Relaxed surfaces of Co4Li3Si8 (Pm-3m)

Miller indices refer to the conventional cell with roughly a = 5.5 Å. A slab's termination, or an adsorbate's site, needn't be the most stable one. Unless it was free, the lattice is the bulk crystal's, which may come from another functional.

A (111) slab (16 Co, 12 Li and 32 Si atoms), relaxed in PBEsol with the first 21 atoms held:
60
Lattice="7.7745 0 0 3.8873 6.733 0 0 0 26.7558" pbc="T T F"
Si 7.775 4.489 11.075
Co 3.887 2.244 11.791
Co 7.775 2.244 11.791
Co 5.831 5.611 11.791
Co 9.718 5.611 11.791
Si 0 0 12.507
Si 5.894 3.403 12.61
Si 9.655 3.403 12.61
Si 7.775 6.66 12.61
Li 1.944 1.122 13.378
Li 5.831 1.122 13.378
Li 3.887 4.489 13.378
Si 7.775 2.317 14.146
Si 5.894 5.574 14.146
Si 9.655 5.574 14.146
Si 3.887 2.244 14.249
Co 0 0 14.965
Co 3.887 0 14.965
Co 1.944 3.366 14.965
Co 5.831 3.366 14.965
Si 7.775 4.489 15.681
Li 9.74 5.623 6.731
Si 3.832 0.012 7.897
Si 1.926 3.313 7.897
Si 5.852 3.378 7.888
Si 0.033 0.019 8.059
Co 5.828 1.112 8.621
Co 3.877 4.492 8.621
Co 1.947 1.124 8.672
Co 7.789 4.497 8.705
Si 3.897 2.25 9.246
Si 7.768 2.211 9.305
Si 5.798 5.622 9.305
Si 9.76 5.635 9.391
Li 3.873 0.023 10.262
Li 1.956 3.342 10.262
Li 5.822 3.361 10.264
Si 1.846 1.066 10.949
Si 5.918 1.074 10.93
Si 3.889 4.588 10.93
Si 2.022 1.168 15.813
Si 5.743 1.176 15.797
Si 3.89 4.385 15.797
Li 7.761 2.223 16.482
Li 5.806 5.609 16.482
Li 9.748 5.628 16.479
Si 3.882 0.042 17.355
Si 1.977 3.34 17.355
Si 5.809 3.354 17.438
Si 0.013 0.007 17.499
Co 5.823 1.115 18.103
Co 3.878 4.485 18.103
Co 7.791 4.498 18.068
Co 1.953 1.128 18.153
Si 3.92 2.263 18.657
Si 7.722 2.236 18.847
Si 5.797 5.569 18.847
Si 9.76 5.635 18.829
Li 3.885 0.03 19.976
Li 1.968 3.35 19.976

A (111) slab (16 Co, 12 Li and 32 Si atoms), relaxed in PBEsol with the first 23 atoms held:
60
Lattice="7.7745 0 0 3.8873 6.733 0 0 0 25.988" pbc="T T F"
Si 1.881 1.086 10.972
Si 5.894 1.086 10.972
Si 3.887 4.561 10.972
Si 7.775 4.489 11.075
Co 3.887 2.244 11.791
Co 7.775 2.244 11.791
Co 5.831 5.611 11.791
Co 9.718 5.611 11.791
Si 0 0 12.507
Si 5.894 3.403 12.61
Si 9.655 3.403 12.61
Si 7.775 6.66 12.61
Li 1.944 1.122 13.378
Li 5.831 1.122 13.378
Li 3.887 4.489 13.378
Si 7.775 2.317 14.146
Si 5.894 5.574 14.146
Si 9.655 5.574 14.146
Si 3.887 2.244 14.249
Co 0 0 14.965
Co 3.887 0 14.965
Co 1.944 3.366 14.965
Co 5.831 3.366 14.965
Li 7.775 2.202 6.783
Li 5.794 5.632 6.783
Li 9.755 5.632 6.783
Si 3.887 0.041 7.912
Si 1.979 3.346 7.912
Si 5.795 3.346 7.912
Si 0 0 8.124
Co 1.937 1.119 8.646
Co 5.837 1.119 8.646
Co 3.887 4.496 8.646
Co 7.775 4.489 8.698
Si 3.887 2.244 9.254
Si 7.775 2.205 9.404
Si 5.797 5.63 9.404
Si 9.752 5.63 9.404
Li 3.887 0.023 10.27
Li 1.963 3.355 10.27
Li 5.811 3.355 10.27
Si 7.775 4.489 15.69
Si 2.041 1.178 15.838
Si 5.734 1.178 15.838
Si 3.887 4.377 15.838
Li 7.775 2.23 16.512
Li 5.818 5.618 16.512
Li 9.731 5.618 16.512
Si 0 0 17.531
Si 3.887 0.041 17.47
Si 1.979 3.346 17.47
Si 5.795 3.346 17.47
Co 7.775 4.489 18.029
Co 1.939 1.12 18.114
Co 5.835 1.12 18.114
Co 3.887 4.494 18.114
Si 3.887 2.244 18.75
Si 7.775 2.268 18.902
Si 5.852 5.599 18.902
Si 9.697 5.599 18.902

A (110) slab (12 Co, 9 Li and 24 Si atoms), relaxed in PBEsol with the first 15 atoms held:
45
Lattice="5.4974 0 0 0 7.7745 0 0 0 23.8412" pbc="T T F"
Co 0 0 10.917
Si 1.419 1.881 10.917
Si 4.079 1.881 10.917
Co 0 3.887 10.917
Li 2.749 3.887 10.917
Si 1.419 5.894 10.917
Si 4.079 5.894 10.917
Si 1.419 0 12.798
Si 4.079 0 12.798
Li 0 1.944 12.861
Co 2.749 1.944 12.861
Si 1.419 3.887 12.924
Si 4.079 3.887 12.924
Li 0 5.831 12.861
Co 2.749 5.831 12.861
Li 2.749 0 5.728
Si 1.439 1.956 7.027
Si 4.059 1.956 7.027
Si 1.439 5.818 7.027
Si 4.059 5.818 7.027
Co 0 3.887 7.145
Co 0 0 7.188
Si 1.482 0 8.949
Si 4.015 0 8.949
Si 1.435 3.887 8.869
Si 4.062 3.887 8.869
Li 0 1.924 8.995
Li 0 5.851 8.995
Co 2.749 1.964 9.059
Co 2.749 5.81 9.059
Co 0 0 14.666
Co 0 3.887 14.725
Li 2.749 0 14.774
Si 1.357 1.995 14.86
Si 4.14 1.995 14.86
Si 1.357 5.779 14.86
Si 4.14 5.779 14.86
Co 2.749 1.921 16.634
Si 1.461 3.887 16.603
Si 4.036 3.887 16.603
Co 2.749 5.853 16.634
Si 1.319 0 16.725
Si 4.179 0 16.725
Li 0 2.042 17.878
Li 0 5.733 17.878

A (221) slab (24 Co, 18 Li and 48 Si atoms), relaxed in PBEsol with the first 34 atoms held:
90
Lattice="7.7745 0 0 3.8873 11.6618 0 0 0 25.9711" pbc="T T F"
Si 1.881 2.55 11.138
Si 5.894 2.55 11.138
Si 3.887 8.401 11.079
Si 7.775 8.359 11.198
Co 3.887 3.887 11.611
Co 7.775 3.887 11.611
Li 5.831 9.718 11.611
Li 9.718 9.718 11.611
Si 3.887 11.077 12.025
Si 1.881 5.225 12.084
Si 5.894 5.225 12.084
Si 7.775 11.035 12.144
Co 1.944 0.648 12.527
Co 5.831 0.648 12.527
Li 3.887 6.479 12.527
Si 7.775 1.923 12.911
Si 3.887 1.881 13.03
Si 5.894 7.733 12.971
Si 9.655 7.733 12.971
Li 1.944 3.239 13.444
Li 5.831 3.239 13.444
Co 3.887 9.07 13.444
Co 7.775 9.07 13.444
Si 7.775 4.598 13.857
Si 5.894 10.408 13.917
Si 9.655 10.408 13.917
Si 3.887 4.556 13.976
Li 0 0 14.36
Co 1.944 5.831 14.36
Co 5.831 5.831 14.36
Si 7.775 7.106 14.744
Si 2.007 1.254 14.803
Si 5.768 1.254 14.803
Si 3.887 7.064 14.863
Li 7.765 2.526 6.801
Si 1.966 3.992 7.606
Si 5.806 3.995 7.606
Li 7.798 8.178 7.694
Li 5.768 10.951 7.698
Co 3.884 5.22 8.09
Co 7.781 5.197 8.148
Si 5.82 6.516 8.415
Si 9.739 6.537 8.432
Si 3.934 0.663 8.476
Si 7.739 0.699 8.676
Co 1.937 1.941 8.889
Co 5.834 1.978 8.909
Si 3.878 3.215 9.165
Si 7.782 3.198 9.348
Si 5.809 8.959 9.325
Si 9.743 9.016 9.299
Co 3.904 10.328 9.802
Co 7.757 10.321 9.819
Li 1.949 4.57 9.881
Li 5.825 4.562 9.881
Si 9.743 11.641 10.129
Si 1.905 0.025 10.216
Si 3.885 5.959 10.182
Si 7.777 5.969 10.283
Li 3.898 1.331 10.745
Co 5.816 7.117 10.777
Co 9.734 7.124 10.785
Co 7.77 2.612 15.124
Co 3.895 2.588 15.161
Li 5.822 8.425 15.223
Li 9.725 8.418 15.223
Si 2.005 3.801 15.741
Si 5.778 3.807 15.758
Si 7.772 9.815 15.829
Si 3.883 9.773 15.923
Li 7.791 5.128 16.091
Co 5.815 11.08 16.181
Co 9.727 11.06 16.193
Si 3.891 0.65 16.503
Si 7.767 0.734 16.629
Si 5.789 6.415 16.638
Si 9.747 6.458 16.732
Co 7.752 7.737 17.002
Co 3.902 7.752 17.068
Si 3.893 3.247 17.44
Si 7.767 3.163 17.516
Si 9.697 9.045 17.501
Si 5.847 9.117 17.481
Co 1.935 4.437 17.848
Co 5.84 4.477 17.872
Si 3.866 5.68 18.149
Li 2.006 1.468 18.24
Li 5.766 1.451 18.257
Si 7.82 5.732 18.36
Li 5.813 7.146 19.162

A (211) slab (20 Co, 15 Li and 40 Si atoms), relaxed in PBEsol with the first 22 atoms held:
75
Lattice="7.7745 0 0 0 9.5218 0 0 0 25.2089" pbc="T T F"
Si 3.887 0.819 11.446
Si 0 0.716 11.519
Co 0 3.174 11.519
Co 3.887 3.174 11.519
Si 0 5.632 11.519
Li 3.887 7.935 11.519
Si 3.887 5.529 11.591
Li 1.944 1.587 12.641
Li 5.831 1.587 12.641
Co 1.944 6.348 12.641
Co 5.831 6.348 12.641
Si 1.881 8.703 12.604
Si 5.894 8.703 12.604
Si 2.007 3.993 12.677
Si 5.768 3.993 12.677
Si 0 7.167 13.69
Co 0 0 13.763
Co 3.887 0 13.763
Si 0 2.355 13.836
Si 3.887 2.458 13.763
Li 0 4.761 13.763
Si 3.887 7.064 13.763
Li 3.887 4.872 6.752
Li 2.393 7.84 6.978
Li 5.382 7.84 6.978
Si 0 2.345 7.132
Co 3.887 0.259 7.229
Si 0 7.175 7.258
Co 0 9.482 7.319
Si 3.887 2.414 7.355
Si 1.949 0.808 8.132
Si 5.825 0.808 8.132
Si 1.838 5.606 8.123
Si 5.937 5.606 8.123
Co 1.936 3.237 8.218
Co 5.838 3.237 8.218
Si 0 4.005 9.153
Si 3.887 8.782 9.199
Si 3.887 3.988 9.266
Co 3.887 6.381 9.271
Li 0 1.557 9.367
Co 0 6.303 9.422
Si 0 8.632 9.375
Si 2.035 2.364 10.335
Si 5.739 2.364 10.335
Si 1.915 7.213 10.332
Si 5.86 7.213 10.332
Co 1.945 0.027 10.425
Co 5.83 0.027 10.425
Li 1.924 4.786 10.406
Li 5.851 4.786 10.406
Co 1.937 3.188 14.8
Co 5.838 3.188 14.8
Li 2.004 7.989 14.831
Li 5.771 7.989 14.831
Si 1.986 0.87 14.92
Si 5.788 0.87 14.92
Si 2.017 5.531 14.898
Si 5.758 5.531 14.898
Si 3.887 3.975 15.857
Co 0 6.297 15.931
Co 3.887 6.328 16.004
Si 0 8.669 16.001
Si 0 3.902 16.091
Si 3.887 8.776 16.231
Co 1.87 0.01 16.975
Co 5.904 0.01 16.975
Si 1.786 2.328 16.996
Si 5.988 2.328 16.996
Si 1.935 7.253 17.078
Si 5.839 7.253 17.078
Li 2.085 4.801 17.644
Li 5.69 4.801 17.644
Si 0 0.716 17.903
Li 3.887 1.267 18.162
